Relaxed structures from a DFT study of these cases:
- C on Si's site with added H near the interface of HfO2/SiO2 on Si0.75Ge0.25(001) strained to Si
- C on Si's site near the interface of HfO2/SiO2 on Si0.75Ge0.25(001) strained to Si

They can include metastable forms and reference structures, such as a clean host or a free molecule. Learned potentials proposed many of the starting structures, and made any amorphous part.

A periodic cell (CGe22H5Hf33O130Si99, charge -1), relaxed in r2SCAN:
290
Lattice="10.8885 0 0 0 10.8885 0 1.0626 -0.3853 38.1647" pbc="T T T"
O 2.795 2.73 0.068
O 8.264 8.104 0.118
Si 4.002 3.823 0.239
Si 9.431 9.237 0.216
Si 1.546 1.716 0.331
Si 1.947 7.02 0.305
Si 4.013 9.355 0.291
Si 7.158 6.951 0.408
Si 7.448 1.767 0.498
Si 9.083 3.537 0.497
Ge 2.765 0.019 1.549
Si 0.187 8.093 1.512
Si 8.454 0.012 1.642
Si 5.616 2.723 1.624
Si 3.015 5.464 1.646
Ge 5.533 8.142 1.633
Ge 8.242 5.354 1.745
Ge 10.901 2.716 1.765
Si 4.225 1.329 2.957
Ge 1.499 4.17 3.004
Si 9.747 6.75 2.978
Si 1.459 9.481 2.979
Ge 6.96 9.575 2.978
Si 6.852 4.048 3.142
Si 4.28 6.764 3.114
Si 9.705 1.257 3.177
Si 5.543 -0.014 4.386
Ge 2.857 2.69 4.375
Si 8.28 2.67 4.434
Si 0.141 5.461 4.445
Ge 8.335 8.12 4.362
Si 2.849 8.15 4.372
Si 5.584 5.425 4.523
Si 0.186 10.799 4.472
Si 1.498 1.323 5.817
Si 6.903 1.322 5.756
Si 4.187 4.06 5.795
Si 9.667 4.054 5.788
Si 1.504 6.811 5.765
Si 6.975 6.784 5.833
Si 4.219 9.48 5.783
Si 9.673 9.482 5.787
Si 2.886 -0.015 7.15
Ge 8.269 -0.048 7.146
Ge 5.549 2.679 7.149
Si 10.993 2.678 7.187
Ge 2.829 5.427 7.175
Si 8.358 5.444 7.178
Si 5.578 8.112 7.196
Ge 11.003 8.107 7.178
Ge 6.946 4.093 8.532
Si 4.211 1.31 8.553
Si 9.602 1.333 8.565
Si 1.446 4.062 8.556
Si 4.245 6.721 8.595
Si 9.668 6.769 8.625
Ge 1.499 9.526 8.551
Si 6.94 9.46 8.57
Si 5.6 -0.04 9.894
Si 10.928 -0.048 9.897
Si 2.857 2.724 9.859
Ge 8.213 2.671 10.011
Si 5.571 5.348 10.002
Si 11.016 5.4 9.986
Ge 2.882 8.11 9.958
Si 8.287 8.129 9.981
Si 1.444 1.355 11.088
Si 9.589 4.095 11.332
Si 6.933 6.743 11.332
Si 4.297 9.508 11.266
Si 6.686 1.391 11.403
Si 4.326 3.817 11.362
Si 1.536 6.726 11.357
Si 9.594 9.548 11.377
C 5.331 2.432 12.31
Ge 2.859 0.074 12.438
Ge 11.025 2.673 12.535
Si 3.066 5.444 12.688
Si 11.025 8.136 12.698
Ge 5.673 8.195 12.738
Si 8.241 0.115 12.786
Ge 8.228 5.399 12.826
H 5.972 3.065 12.97
Si 4.327 1.468 13.702
Si 1.594 9.564 13.838
Ge 1.536 4.113 13.857
Si 9.741 1.402 14.098
Si 9.664 6.823 14.121
Si 4.282 6.89 14.191
Ge 7.046 9.597 14.306
Si 6.993 4.134 14.486
Si 2.734 2.554 15.091
Si 0.589 0.213 15.249
Si 5.033 10.576 15.167
Si 10.97 5.264 15.269
Si 3.288 8.823 15.264
Si 8.803 3.086 15.447
O 1.76 1.32 15.567
Si 5.931 5.88 15.558
Si 8.242 7.947 15.659
O 10.046 4.074 15.974
O 6.921 7.092 16.068
H 0.927 5.944 16.279
O 3.127 3.28 16.508
H 5.185 0.226 16.554
O 11.277 10.357 16.716
O 8.339 2.197 16.762
O 2.559 8.748 16.779
O 5.119 5.52 16.942
O 8.989 8.164 17.123
Si 1.356 9.425 17.646
Si 2.653 3.372 18.049
O 6.551 3.614 18.022
Si 7.925 2.772 18.203
O 1.139 3.994 18.22
O 10.119 5.961 18.153
Si 5.355 4.676 18.274
Si 9.874 7.554 18.336
O 11.308 8.298 18.348
O 2.718 1.895 18.687
O 9.27 3.539 18.748
O 3.881 4.179 18.769
Si 10.58 4.532 18.788
O 2.027 10.268 18.864
O 7.466 1.595 19.197
O 5.965 5.572 19.486
Si 2.121 0.779 19.662
O 9.094 7.772 19.785
O 0.621 1.305 20.044
O 6.71 10.111 20.152
Si 7.577 0.585 20.429
O 10.816 4.791 20.372
O 9.175 0.287 20.596
O 2.983 0.623 21.024
Si 6.411 5.192 20.986
Si 10.443 1.06 21.202
O 7.864 4.562 21.281
Si 9.242 8.009 21.379
Hf 6.034 8.818 21.453
O 5.316 4.154 21.626
O 6.396 6.67 21.687
O 7.133 1.22 21.841
O 3.289 5.775 21.828
O 10.386 8.988 21.78
Hf 9.779 4.495 21.95
O 10.075 2.441 22.056
O 4.184 8.25 22.062
O 9.371 6.601 22.243
O 7.885 8.572 22.195
O 2.866 3.165 22.338
O 1.582 7.717 22.311
Si 3.914 4.379 22.359
O 11.103 0.31 22.487
Si 3.044 7.201 22.531
O 5.441 10.279 22.738
Hf 3.17 1.054 22.935
O 11.322 4.83 23.309
Hf 0.729 9.257 23.289
O 2.624 9.977 23.445
Hf 7.612 6.634 23.477
Hf 6.606 0.856 23.707
O 4.925 1.961 23.747
O 1.622 1.829 23.908
O 3.864 4.613 24.019
O 6.496 5.015 23.989
Hf 10.463 1.56 24.1
O 8.888 4.877 24.114
O 8.439 1.993 24.18
O 3.37 7.218 24.209
O 5.911 7.618 24.213
Hf 1.872 3.842 24.339
Hf 4.473 9.198 24.279
O 11.488 7.843 24.82
Hf 10.45 6.047 24.887
O 8.746 7.46 24.946
O 10.656 10.62 24.885
Hf 5.067 5.934 25.148
O 6.243 10.15 25.06
O 3.742 0.345 25.233
Hf 7.536 3.618 25.171
O 11.018 3.082 25.418
O 1.397 5.492 25.632
O 6.604 1.677 25.714
Hf 4.563 2.205 25.883
O 2.739 3.021 26.066
O 5.614 4.019 26.097
Hf 2.178 7.326 26.169
O 3.736 8.78 26.189
O 6.716 6.279 26.494
O 3.779 6.028 26.669
O 8.625 9.771 26.683
O 9.804 6 26.764
Hf 6.842 -0.242 26.921
Hf 8.315 7.586 26.939
Hf 10.543 10.428 26.939
O 1.474 0.779 27.006
O 1.298 9.124 27.029
O 8.015 3.761 27.071
Hf 3.042 10.479 27.064
O 9.94 1.457 27.196
Hf 0.951 2.717 27.31
O 4.711 0.896 27.52
O 6.509 8.822 27.721
Hf 6.521 4.912 28.049
O 1.961 6.908 28.231
O 9.985 7.941 28.184
O 7.282 1.131 28.359
O 10.404 3.914 28.362
Hf 8.891 2.497 28.539
O 2.248 3.789 28.477
O 4.912 3.668 28.611
Hf 3.389 5.468 28.649
O 8.035 6.167 28.709
Hf 9.966 5.853 28.908
O 5.232 6.385 29.009
O 2.782 9.721 29.032
O 10.631 10.333 29.025
Hf 0.842 8.509 29.137
Hf 5.605 1.879 29.362
O 0.926 1.863 29.503
Hf 5.764 8.325 29.544
O 7.302 3.462 29.563
O 5.42 10.485 29.826
O 3.732 1.506 30.05
O 11.078 6.929 30.272
O 9.284 1.878 30.434
Hf 2.357 2.964 30.354
O 2.909 5.107 30.536
O 7.377 8.184 30.522
Hf 10.9 0.483 30.739
Hf 3.618 10.362 30.682
O 9.531 4.662 30.891
O 4.406 8.467 31.05
O 0.907 9.354 31.047
O 5.844 2.503 31.398
Hf 7.926 3.235 31.554
O 1.944 0.846 31.75
O 1.047 3.682 31.803
Si 10.567 4.494 32.111
Si 7.701 8.386 32.092
O 3.49 3.369 32.226
O 7.061 4.919 32.22
Hf 11.153 7.861 32.303
O 9.873 0.079 32.426
O 2.38 7.206 32.415
O 9.161 7.823 32.355
O 7.454 9.936 32.454
Hf 2.503 5.175 32.61
Si 4.821 2.592 32.671
O 7.796 1.687 32.773
O 11.223 5.803 32.779
O 6.489 7.577 32.91
O 3.201 9.825 32.858
O 4.251 1.103 33.029
Si 8.399 0.229 33.069
Si 2.736 0.464 33.143
O 4.708 5.932 33.083
Hf 4.039 7.939 33.122
O 9.738 3.572 33.202
Si 6.357 5.923 33.237
O 5.418 3.309 34.009
O 11.167 8.709 34.094
O 1.898 0.764 34.45
O 2.427 5.166 34.568
O 8.244 0.041 34.69
O 7.157 5.814 34.652
Si 9.951 3.412 34.87
O 3.397 7.575 34.973
O 11.479 2.865 35.199
O 8.756 2.481 35.395
O 9.609 4.89 35.407
O 9.229 7.441 35.389
O 3.457 2.515 35.47
Si 5.085 2.771 35.533
Si 10.727 8.111 35.523
O 6.163 1.534 35.642
Si 1.924 1.938 35.582
Si 8.458 6.033 35.615
Si 2.415 6.413 35.598
Si 7.776 1.212 35.703
O 11.793 6.944 35.857
O 5.413 3.748 36.795
O 10.781 9.17 36.781
O 1.816 1.238 37.033
O 2.803 5.825 37.064
O 7.835 5.945 37.108
O 8.087 0.743 37.203
H 5.724 9.542 37.245
H 10.63 3.577 37.334
O 3.959 7.873 37.975

A periodic cell (CGe22H5Hf33O130Si99, charge -1), relaxed in r2SCAN:
290
Lattice="10.8885 0 0 0 10.8885 0 1.0626 -0.3853 38.1647" pbc="T T T"
O 2.841 2.762 0.072
O 8.311 8.133 0.121
Si 4.047 3.858 0.243
Si 9.474 9.271 0.22
Si 1.592 1.749 0.344
Si 1.995 7.06 0.315
Si 4.063 9.39 0.305
Si 7.202 6.984 0.419
Si 7.495 1.805 0.511
Si 9.135 3.574 0.507
Si 0.239 8.138 1.524
Ge 2.821 0.058 1.567
Si 5.669 2.773 1.639
Ge 5.585 8.182 1.65
Si 8.506 0.051 1.652
Si 3.068 5.504 1.654
Ge 0.065 2.757 1.779
Ge 8.296 5.393 1.755
Si 4.284 1.374 2.973
Ge 1.558 4.209 3.018
Si 9.8 6.792 2.989
Si 1.514 9.524 2.998
Ge 7.014 9.618 2.993
Si 4.333 6.803 3.13
Si 9.759 1.296 3.191
Si 6.912 4.097 3.164
Si 5.607 0.039 4.407
Ge 2.922 2.737 4.395
Si 2.91 8.195 4.391
Ge 8.393 8.166 4.375
Si 0.246 -0.04 4.492
Si 8.343 2.715 4.457
Si 0.201 5.506 4.455
Si 5.645 5.478 4.548
Si 1.567 1.368 5.84
Si 6.965 1.374 5.786
Si 4.257 4.104 5.821
Si 9.742 4.097 5.809
Si 1.564 6.851 5.779
Si 4.28 9.535 5.801
Si 9.731 9.526 5.801
Si 7.035 6.847 5.861
Si 2.955 0.036 7.181
Ge 8.343 0.005 7.169
Ge 5.609 2.723 7.191
Si 11.085 2.734 7.22
Ge 2.898 5.48 7.193
Si 8.417 5.485 7.183
Si 5.649 8.198 7.231
Ge 11.065 8.151 7.188
Si 4.269 1.355 8.605
Si 9.698 1.371 8.583
Si 1.554 4.107 8.603
Ge 7.015 4.148 8.556
Si 4.304 6.797 8.602
Si 9.725 6.809 8.624
Ge 1.558 9.566 8.566
Si 7.001 9.566 8.627
Si 11.016 -0.004 9.931
Si 5.681 0.082 10
Ge 8.297 2.701 10.011
Si 2.978 2.791 9.951
Si 5.617 5.422 9.996
Si 11.101 5.458 9.974
Ge 2.947 8.17 9.98
Si 8.358 8.19 9.968
H 5.616 2.733 10.529
Si 1.546 1.395 11.126
Si 9.694 4.111 11.281
Si 6.967 6.823 11.285
Si 4.371 9.562 11.292
Si 4.636 3.765 11.434
Si 1.617 6.749 11.362
Si 9.647 9.585 11.379
Si 6.697 1.64 11.521
Ge 3.013 0.174 12.503
Ge 11.054 2.66 12.542
Si 3.099 5.423 12.685
Ge 8.249 5.398 12.679
Si 11.1 8.177 12.651
Si 8.236 0.071 12.787
Ge 5.675 8.186 12.757
C 5.66 2.708 12.878
Si 1.667 9.613 13.835
Si 4.463 1.546 13.92
Ge 1.542 4.095 13.88
Si 6.77 3.888 14.004
Si 9.699 6.833 14.014
Si 9.771 1.31 14.059
Si 4.212 6.916 14.19
Ge 7.031 9.525 14.352
Si 2.719 2.547 15.154
Si 8.604 2.928 15.237
Si 10.824 5.188 15.18
Si 0.601 0.206 15.254
Si 3.289 8.838 15.324
Si 5.072 10.546 15.308
Si 5.798 5.666 15.369
O 1.75 1.314 15.64
Si 8.209 7.762 15.579
O 9.644 4.132 15.707
O 7.113 6.563 15.774
H 0.661 5.772 16.327
O 8.104 2.191 16.622
O 3.1 3.294 16.556
H 5.289 0.09 16.723
O 11.218 10.322 16.694
O 5.137 5.357 16.844
O 2.499 8.713 16.807
O 8.834 7.996 17.102
Si 1.273 9.39 17.642
Si 7.857 2.694 18.129
Si 2.603 3.363 18.083
O 6.466 3.52 18.123
O 1.072 3.95 18.203
O 10.04 5.893 18.193
Si 5.308 4.636 18.261
Si 9.774 7.484 18.321
O 11.193 8.262 18.298
O 9.236 3.437 18.613
O 2.678 1.885 18.722
O 3.819 4.207 18.787
Si 10.51 4.455 18.783
O 1.926 10.245 18.863
O 7.5 1.46 19.096
O 5.924 5.582 19.438
Si 2.055 0.752 19.666
O 9.022 7.747 19.778
O 0.56 1.29 20.051
O 6.673 10.06 20.139
Si 7.542 0.536 20.399
O 10.735 4.665 20.368
O 9.13 0.233 20.634
Si 6.379 5.177 20.938
O 2.921 0.576 21.023
Si 10.396 1.024 21.218
O 7.827 4.525 21.222
Si 9.2 7.979 21.37
Hf 6.002 8.781 21.451
O 5.283 4.144 21.587
O 6.375 6.643 21.663
O 7.065 1.214 21.784
O 3.251 5.749 21.821
O 10.358 8.943 21.77
Hf 9.716 4.45 21.967
O 10.025 2.4 22.075
O 4.151 8.222 22.054
O 9.324 6.563 22.222
O 7.853 8.548 22.202
O 2.844 3.137 22.322
Si 3.889 4.354 22.342
O 1.55 7.687 22.312
O 11.07 0.275 22.494
Si 3.014 7.174 22.53
O 5.408 10.255 22.724
Hf 3.135 1.026 22.927
O 11.287 4.803 23.299
Hf 0.696 9.226 23.286
O 2.592 9.947 23.445
Hf 7.58 6.615 23.474
Hf 6.576 0.841 23.671
O 4.894 1.938 23.727
O 1.592 1.808 23.898
O 3.841 4.586 24.003
O 6.467 4.991 23.978
Hf 10.435 1.532 24.112
O 8.856 4.851 24.107
O 8.406 1.966 24.164
O 3.345 7.192 24.206
O 5.881 7.596 24.2
Hf 1.844 3.821 24.326
Hf 4.445 9.18 24.274
O 11.46 7.819 24.821
Hf 10.426 6.021 24.883
O 8.724 7.436 24.936
O 10.636 10.593 24.891
O 6.22 10.138 25.041
Hf 5.039 5.909 25.141
O 3.715 0.324 25.222
Hf 7.502 3.593 25.168
O 10.996 3.063 25.416
O 1.376 5.47 25.621
O 6.573 1.661 25.692
Hf 4.536 2.183 25.867
O 2.714 3.003 26.056
O 5.585 3.998 26.092
Hf 2.155 7.306 26.166
O 3.714 8.76 26.182
O 6.696 6.263 26.484
O 3.757 6.01 26.665
O 8.603 9.757 26.674
O 9.786 5.985 26.761
Hf 6.821 -0.252 26.903
Hf 8.298 7.572 26.932
Hf 10.523 10.408 26.945
O 1.456 0.764 27.008
O 1.282 9.109 27.026
O 7.994 3.745 27.062
Hf 3.022 10.461 27.059
O 9.923 1.44 27.192
Hf 0.939 2.704 27.312
O 4.689 0.886 27.509
O 6.489 8.815 27.712
Hf 6.508 4.904 28.049
O 1.943 6.892 28.227
O 9.973 7.934 28.173
O 7.263 1.125 28.341
O 10.388 3.904 28.356
Hf 8.875 2.484 28.535
O 2.238 3.781 28.476
O 4.902 3.666 28.621
Hf 3.379 5.46 28.652
O 8.023 6.161 28.704
Hf 9.955 5.845 28.906
O 5.223 6.384 29.004
O 2.772 9.709 29.026
O 10.618 10.322 29.031
Hf 0.832 8.5 29.136
Hf 5.595 1.87 29.361
O 0.921 1.858 29.505
Hf 5.761 8.324 29.545
O 7.298 3.458 29.56
O 5.409 10.483 29.822
O 3.724 1.5 30.05
O 11.065 6.926 30.269
O 9.275 1.868 30.428
Hf 2.353 2.961 30.358
O 2.898 5.104 30.537
O 7.377 8.198 30.523
Hf 10.896 0.479 30.743
Hf 3.604 10.355 30.681
O 9.536 4.655 30.891
O 4.401 8.464 31.046
O 0.914 9.35 31.045
O 5.846 2.497 31.396
Hf 7.925 3.233 31.554
O 1.943 0.845 31.757
O 1.05 3.676 31.811
Si 10.571 4.492 32.114
Si 7.707 8.393 32.093
O 3.498 3.371 32.226
O 7.068 4.919 32.227
Hf 11.16 7.86 32.307
O 9.877 0.083 32.434
O 2.388 7.202 32.417
O 9.168 7.829 32.352
O 7.461 9.94 32.47
Hf 2.509 5.173 32.622
Si 4.828 2.592 32.674
O 7.801 1.692 32.779
O 11.23 5.803 32.777
O 6.496 7.579 32.908
O 3.204 9.827 32.857
O 4.256 1.105 33.033
Si 8.405 0.235 33.083
Si 2.742 0.466 33.149
O 4.719 5.934 33.093
Hf 4.047 7.941 33.123
O 9.746 3.577 33.21
Si 6.369 5.926 33.246
O 5.433 3.31 34.007
O 11.183 8.715 34.093
O 1.916 0.772 34.464
O 2.437 5.182 34.579
O 8.257 0.055 34.705
O 7.177 5.828 34.658
Si 9.968 3.424 34.879
O 3.408 7.592 34.973
O 11.498 2.874 35.205
O 8.773 2.496 35.404
O 9.628 4.905 35.411
O 9.248 7.459 35.391
O 3.478 2.533 35.472
Si 5.105 2.786 35.54
Si 10.746 8.129 35.529
Si 1.946 1.951 35.593
Si 8.479 6.051 35.623
Si 2.431 6.431 35.609
Si 7.795 1.228 35.72
O 6.181 1.548 35.655
O 11.809 6.958 35.866
O 5.444 3.774 36.79
O 10.812 9.196 36.778
O 1.852 1.261 37.05
O 2.835 5.862 37.075
O 7.866 5.973 37.121
O 8.114 0.772 37.222
H 10.679 3.616 37.343
H 5.775 9.58 37.26
O 4.012 7.908 37.979

A periodic cell (CGe22H5Hf33O130Si99, charge -1), relaxed in r2SCAN:
290
Lattice="10.8885 0 0 0 10.8885 0 1.0626 -0.3853 38.1647" pbc="T T T"
O 2.841 2.767 0.077
O 8.308 8.14 0.124
Si 4.046 3.865 0.246
Si 9.473 9.276 0.223
Si 1.592 1.754 0.347
Si 1.993 7.065 0.318
Si 4.061 9.396 0.308
Si 7.201 6.989 0.42
Si 7.493 1.808 0.517
Si 9.132 3.577 0.51
Si 0.237 8.145 1.529
Ge 2.82 0.064 1.57
Si 5.669 2.78 1.645
Si 8.507 0.055 1.66
Si 3.063 5.509 1.66
Ge 5.584 8.186 1.651
Ge 0.063 2.762 1.782
Ge 8.295 5.399 1.755
Si 4.279 1.382 2.976
Ge 1.551 4.215 3.025
Si 9.796 6.798 2.993
Si 1.514 9.53 3.003
Ge 7.011 9.619 2.998
Si 4.33 6.811 3.133
Si 9.762 1.302 3.198
Si 6.916 4.104 3.17
Si 5.604 0.046 4.405
Ge 2.914 2.741 4.401
Si 2.91 8.206 4.399
Ge 8.389 8.166 4.383
Si 0.251 -0.032 4.502
Si 8.349 2.724 4.465
Si 0.193 5.512 4.462
Si 5.642 5.484 4.547
Si 6.964 1.381 5.781
Si 4.253 4.11 5.817
Si 9.742 4.103 5.83
Si 1.561 6.856 5.779
Si 9.729 9.533 5.802
Si 4.278 9.554 5.81
Si 1.565 1.377 5.861
Si 7.025 6.847 5.87
Ge 8.342 0.019 7.164
Si 2.965 0.056 7.207
Ge 5.597 2.717 7.185
Ge 2.892 5.479 7.189
Si 8.394 5.477 7.203
Si 5.644 8.212 7.232
Ge 11.062 8.156 7.185
Si 0.207 2.75 7.25
Si 4.272 1.391 8.647
Si 9.678 1.39 8.592
Si 1.61 4.089 8.638
Ge 6.978 4.131 8.579
Si 4.299 6.799 8.585
Si 9.718 6.809 8.611
Ge 1.553 9.576 8.562
Si 7 9.585 8.62
Si 11.025 0.027 9.925
Si 11.092 5.445 9.945
Si 5.684 0.09 10.015
Ge 8.261 2.691 10.048
Si 5.609 5.45 10
Ge 2.938 8.17 9.969
Si 8.364 8.21 9.955
Si 3.083 2.862 10.057
Si 1.576 1.423 11.098
Si 9.697 4.113 11.273
Si 1.538 6.794 11.33
Si 6.99 6.84 11.267
Si 4.359 9.559 11.287
Si 9.661 9.598 11.358
Si 6.81 1.483 11.626
Si 4.641 4.116 11.75
Ge 2.984 0.156 12.484
Ge 11.052 2.648 12.519
H 5.541 5.01 12.739
Ge 8.282 5.42 12.663
Si 2.948 5.529 12.729
Ge 5.665 8.175 12.741
Si 11.074 8.202 12.652
Si 8.291 0.012 12.836
C 5.682 2.622 12.763
Si 1.667 9.601 13.833
Si 4.465 1.515 13.85
Si 6.738 3.916 13.884
Ge 1.5 4.081 13.895
Si 9.704 6.842 14.014
Si 9.791 1.321 14.073
Si 4.21 6.923 14.202
Ge 7.01 9.5 14.359
Si 2.744 2.548 15.125
Si 0.622 0.202 15.247
Si 8.541 2.931 15.193
Si 10.783 5.174 15.186
Si 3.291 8.839 15.324
Si 5.06 10.554 15.29
Si 5.801 5.632 15.356
O 1.787 1.303 15.605
Si 8.201 7.747 15.578
O 9.574 4.143 15.682
O 7.097 6.559 15.762
H 0.621 5.744 16.338
O 3.115 3.28 16.539
O 8.044 2.206 16.59
H 5.279 0.129 16.695
O 11.234 10.338 16.696
O 5.155 5.318 16.837
O 2.503 8.713 16.807
O 8.823 7.98 17.102
Si 1.276 9.388 17.641
Si 7.85 2.677 18.114
Si 2.601 3.35 18.064
O 6.455 3.493 18.179
O 1.069 3.936 18.18
O 10.037 5.883 18.2
Si 5.304 4.62 18.267
Si 9.771 7.475 18.319
O 11.188 8.257 18.281
O 9.237 3.418 18.582
O 2.672 1.871 18.7
O 3.807 4.199 18.778
Si 10.507 4.436 18.769
O 1.924 10.231 18.872
O 7.53 1.422 19.068
O 5.909 5.584 19.437
Si 2.054 0.748 19.661
O 9.026 7.746 19.777
O 0.56 1.287 20.047
O 6.68 10.047 20.134
Si 7.549 0.524 20.389
O 10.734 4.631 20.356
O 9.135 0.219 20.644
Si 6.38 5.171 20.932
O 2.925 0.58 21.015
Si 10.4 1.017 21.218
O 7.83 4.52 21.211
Si 9.203 7.974 21.37
Hf 6.006 8.772 21.447
O 5.286 4.138 21.585
O 6.379 6.635 21.661
O 7.062 1.212 21.767
O 3.255 5.745 21.82
O 10.361 8.937 21.774
Hf 9.718 4.443 21.96
O 10.028 2.392 22.076
O 4.154 8.217 22.052
O 9.328 6.555 22.217
O 7.856 8.541 22.201
O 2.844 3.135 22.32
Si 3.892 4.35 22.34
O 1.554 7.683 22.311
O 11.082 0.271 22.492
Si 3.018 7.169 22.529
O 5.416 10.248 22.718
Hf 3.134 1.024 22.921
O 11.289 4.798 23.295
Hf 0.702 9.223 23.285
O 2.598 9.944 23.44
Hf 7.583 6.609 23.472
Hf 6.579 0.84 23.659
O 4.894 1.932 23.72
O 1.595 1.806 23.898
O 3.845 4.58 24.002
O 6.469 4.985 23.978
Hf 10.439 1.529 24.11
O 8.858 4.846 24.104
O 8.408 1.96 24.158
O 3.348 7.188 24.205
O 5.885 7.591 24.198
Hf 1.846 3.819 24.323
Hf 4.45 9.177 24.27
O 11.463 7.815 24.82
Hf 10.429 6.017 24.88
O 8.727 7.431 24.933
O 10.64 10.59 24.89
O 6.224 10.138 25.035
Hf 5.041 5.906 25.14
O 3.717 0.322 25.221
Hf 7.504 3.588 25.167
O 10.997 3.061 25.414
O 1.379 5.467 25.617
O 6.574 1.66 25.684
Hf 4.537 2.18 25.86
O 2.716 3.002 26.055
O 5.588 3.995 26.093
Hf 2.158 7.303 26.165
O 3.717 8.758 26.179
O 6.698 6.262 26.483
O 3.759 6.007 26.665
O 8.607 9.754 26.67
O 9.789 5.983 26.759
Hf 6.826 -0.252 26.896
Hf 8.301 7.57 26.929
Hf 10.526 10.406 26.944
O 1.459 0.762 27.008
O 1.285 9.108 27.025
O 7.996 3.743 27.061
Hf 3.026 10.46 27.057
O 9.925 1.438 27.19
Hf 0.942 2.703 27.31
O 4.691 0.888 27.507
O 6.49 8.818 27.71
Hf 6.51 4.904 28.048
O 1.945 6.89 28.226
O 9.977 7.933 28.17
O 7.264 1.125 28.337
O 10.39 3.902 28.355
Hf 8.878 2.482 28.533
O 2.24 3.78 28.476
O 4.904 3.669 28.624
Hf 3.383 5.459 28.653
O 8.026 6.16 28.702
Hf 9.958 5.844 28.904
O 5.226 6.385 29.003
O 2.776 9.707 29.025
O 10.621 10.321 29.03
Hf 0.835 8.499 29.135
Hf 5.596 1.869 29.36
O 0.922 1.857 29.506
Hf 5.763 8.326 29.543
O 7.3 3.456 29.559
O 5.41 10.485 29.822
O 3.725 1.5 30.05
O 11.067 6.926 30.268
O 9.276 1.865 30.427
Hf 2.354 2.962 30.359
O 2.899 5.105 30.537
O 7.379 8.202 30.522
Hf 10.898 0.478 30.742
Hf 3.605 10.356 30.68
O 9.539 4.653 30.892
O 4.405 8.466 31.046
O 0.917 9.35 31.044
O 5.849 2.496 31.396
Hf 7.927 3.233 31.553
O 1.945 0.846 31.758
O 1.053 3.676 31.813
Si 10.573 4.493 32.115
Si 7.709 8.395 32.093
O 3.502 3.373 32.226
O 7.07 4.918 32.227
Hf 11.163 7.861 32.307
O 9.88 0.084 32.435
O 2.391 7.203 32.417
O 9.17 7.83 32.351
O 7.464 9.941 32.473
Hf 2.512 5.174 32.623
Si 4.831 2.593 32.675
O 7.805 1.693 32.78
O 11.232 5.804 32.777
O 6.498 7.579 32.907
O 3.206 9.828 32.858
O 4.258 1.106 33.034
Si 8.408 0.236 33.085
Si 2.744 0.468 33.15
O 4.721 5.934 33.093
Hf 4.05 7.942 33.123
O 9.749 3.579 33.212
Si 6.372 5.927 33.246
O 5.435 3.311 34.008
O 11.184 8.717 34.093
O 1.919 0.775 34.465
O 2.439 5.186 34.581
O 8.26 0.058 34.707
O 7.18 5.83 34.658
Si 9.971 3.427 34.88
O 3.411 7.594 34.973
O 11.5 2.877 35.207
O 8.776 2.498 35.408
O 9.63 4.908 35.413
O 9.25 7.462 35.392
O 3.48 2.535 35.475
Si 5.107 2.789 35.542
Si 10.748 8.132 35.53
Si 1.949 1.954 35.594
Si 8.481 6.053 35.624
Si 2.433 6.434 35.611
Si 7.798 1.23 35.724
O 6.185 1.552 35.658
O 11.811 6.962 35.867
O 5.443 3.778 36.793
O 10.813 9.199 36.78
O 1.854 1.265 37.052
O 2.835 5.867 37.078
O 7.867 5.978 37.121
O 8.116 0.775 37.227
H 10.677 3.616 37.345
H 5.772 9.584 37.261
O 4.01 7.913 37.983
